Relaxed structures: amorphous Sb48Se52

A learned potential made each cell by melting and quenching, and DFT then relaxed it at 0 K.

A cell of the glass, with its volume free (Sb48Se52), relaxed in r2SCAN+rVV10:
100
Lattice="14.5331 0 0 0 14.5331 0 0 0 14.5331" pbc="T T T"
Sb 3.048 13.071 0.045
Se 6.195 4.463 0.24
Se 8.627 9.75 0.263
Sb 6.777 7.801 0.39
Sb 11.687 12.671 0.362
Sb 7.413 14.329 0.503
Se 9.413 2.317 1.05
Sb 11.993 2.893 1.305
Se 2.053 9.599 1.332
Se 12.561 10.438 1.414
Se 14.275 6.604 1.749
Se 3.36 5.355 1.753
Sb 10.439 8.93 2.102
Sb 3.1 1.971 2.31
Se 5.921 0.526 2.457
Se 0.554 2.716 2.51
Sb 6.99 4.003 2.739
Se 11.868 0.121 2.765
Se 6.01 8.317 2.808
Se 8.853 12.706 2.826
Sb 0.304 8.919 3.13
Sb 9.002 6.126 3.198
Sb 0.34 13.289 3.438
Sb 1.442 5.002 3.495
Sb 3.668 9.812 3.512
Se 2.783 14.198 3.514
Sb 11.072 4.105 3.799
Sb 4.91 5.702 3.897
Sb 10.612 10.915 4.185
Sb 6.921 11.604 4.151
Sb 8 0.729 4.288
Se 2.298 7.86 4.628
Se 1.368 11.221 4.702
Sb 12.461 1.381 4.863
Se 3.438 3.628 4.864
Se 11.864 8.448 4.895
Sb 13.13 5.557 5.312
Se 8.299 6.352 5.719
Se 8.571 10.297 5.697
Se 6.974 2.784 5.766
Se 6.694 13.608 5.84
Se 13.951 13.94 5.816
Se 10.279 0.945 6.299
Se 4.862 9.908 6.338
Sb 0.225 3.36 6.443
Sb 9.367 3.485 6.576
Sb 10.248 7.801 6.802
Sb 3.527 12.153 6.96
Sb 14.462 9.793 7.167
Se 5.214 6.104 7.403
Se 12.367 11.367 7.415
Se 11.808 5.781 7.549
Sb 3.734 3.967 7.84
Se 1.44 5.214 7.808
Sb 3.737 8.121 8.005
Sb 9.353 13.177 8.065
Se 2.346 0.948 8.175
Se 13.145 2.548 8.333
Se 1.671 11.238 8.559
Sb 14.358 0.245 8.818
Sb 7.307 0.55 9.006
Se 5.031 12.683 9.036
Sb 9.286 2.616 9.393
Se 13.922 8.397 9.386
Sb 11.228 9.983 9.395
Se 8.738 11.094 9.527
Se 5.669 8.764 9.704
Se 11.256 14.126 9.735
Sb 8.79 6.56 9.756
Se 7.53 4.352 10.36
Sb 3.46 1.304 10.574
Se 3.809 3.885 10.555
Se 11.138 6.409 10.866
Sb 12.427 12.125 10.923
Se 2.388 7.04 11.002
Sb 4.269 11.165 10.994
Sb 14.45 4.129 11.052
Sb 1.051 9.315 11.187
Sb 0.705 1.386 11.376
Sb 8.176 14.267 11.641
Sb 4.926 7.156 11.661
Se 8.079 8.123 11.726
Sb 11.674 3.507 11.817
Se 2.495 12.863 12.072
Sb 6.948 11.651 12.156
Se 10.685 11.556 12.712
Se 11.848 1.003 12.872
Se 6.482 1.283 12.98
Sb 10.339 7.897 13.021
Se 14.054 8.398 13.081
Sb 8.326 3.561 13.507
Se 0.557 4.388 13.632
Se 4.744 8.915 13.586
Sb 14.17 0.987 14.033
Sb 12.319 5.191 14.072
Se 14.173 12.894 14.103
Sb 1.391 6.963 14.237
Se 2.914 1.074 14.296
Se 9.637 5.836 14.528
Se 5.722 12.326 14.488
